Relaxed surfaces of CdSiN2 (Pna21)

Miller indices refer to the conventional cell with roughly a = 5.4 Å, b = 6.8 Å, c = 5.3 Å. A slab's termination, or an adsorbate's site, needn't be the most stable one. Unless it was free, the lattice is the bulk crystal's, which may come from another functional.

A (110) slab (24 Cd, 48 N and 24 Si atoms), relaxed in r2SCAN:
96
Lattice="5.2497 0 0 0 17.2071 0 0 0 27.3818" pbc="T T F"
N 2.216 0.285 7.18
Cd 0.133 16.928 7.186
N 4.816 14.855 7.573
Cd 2.715 15.381 7.558
Cd 0.084 2.778 8.322
Cd 0.022 11.671 8.274
Si 2.593 1.107 8.628
N 2.226 2.828 8.604
N 2.184 11.518 8.638
N 4.318 0.969 8.983
N 4.359 9.702 9.007
Si 2.736 10.021 9.082
Si 5.223 14.529 9.189
N 1.713 5.559 9.311
N 1.694 14.201 9.332
N 4.329 4.471 9.544
Si 2.6 4.108 9.649
Si 0.112 5.775 9.588
Si 2.612 12.831 9.739
N 4.334 13.081 9.698
N 1.695 0.447 10.017
N 1.732 9.011 9.96
Si 0.015 8.919 10.249
Si 5.236 0.261 10.276
N 4.854 7.209 10.33
N 4.836 15.77 10.409
Cd 2.638 7.072 10.628
Cd 2.59 15.73 10.724
Cd 0.015 3.25 11.405
N 2.259 3.747 11.358
Cd 5.244 11.991 11.414
N 2.24 12.323 11.418
N 4.826 1.106 11.781
Cd 2.598 1.493 11.757
N 4.89 9.71 11.776
Cd 2.642 10.165 11.89
Cd 5.234 14.953 12.447
Cd 0.025 6.33 12.486
N 2.261 6.277 12.792
N 2.229 14.845 12.843
Si 2.643 4.549 12.858
Si 2.64 13.161 12.923
N 4.364 4.414 13.162
N 4.351 12.986 13.24
Si 5.239 0.667 13.43
Si 0.03 9.281 13.437
N 1.701 0.345 13.504
N 1.744 8.95 13.518
Si 2.655 7.537 13.945
N 4.368 7.868 13.864
N 4.326 16.473 13.877
Si 2.614 16.151 13.951
N 1.726 3.832 14.142
N 1.739 12.404 14.22
N 4.854 1.973 14.539
Si 0.015 3.657 14.459
Si 0.018 12.269 14.524
N 4.886 10.541 14.59
Cd 2.609 1.865 14.935
Cd 2.65 10.487 14.896
Cd 0.017 6.653 15.492
N 2.265 7.108 15.606
Cd 5.223 15.325 15.624
N 2.202 15.712 15.601
N 4.865 4.495 15.963
Cd 2.619 4.827 15.968
N 4.884 13.07 16.024
Cd 2.639 13.568 15.977
Cd 5.214 1.087 16.658
Cd 0.013 9.746 16.754
N 2.211 1.048 16.973
Si 2.64 7.898 17.133
N 2.229 9.609 17.052
Si 2.611 16.557 17.106
N 4.357 7.806 17.422
N 4.32 16.371 17.365
Si 5.237 3.987 17.643
N 1.709 3.737 17.684
Si 5.225 12.709 17.732
Si 2.736 11.042 17.794
N 1.705 12.347 17.837
N 4.319 2.617 18.05
N 4.338 11.258 18.071
Si 2.599 2.289 18.193
Si 0.111 6.797 18.3
N 1.735 7.116 18.374
N 1.693 15.849 18.399
N 4.809 5.299 18.744
N 4.851 13.99 18.778
Si 5.218 15.711 18.754
Cd 2.647 5.147 19.108
Cd 2.709 14.04 19.059
Cd 0.091 1.437 19.823
N 2.191 1.963 19.809
N 4.841 16.533 20.202
Cd 2.758 17.097 20.196
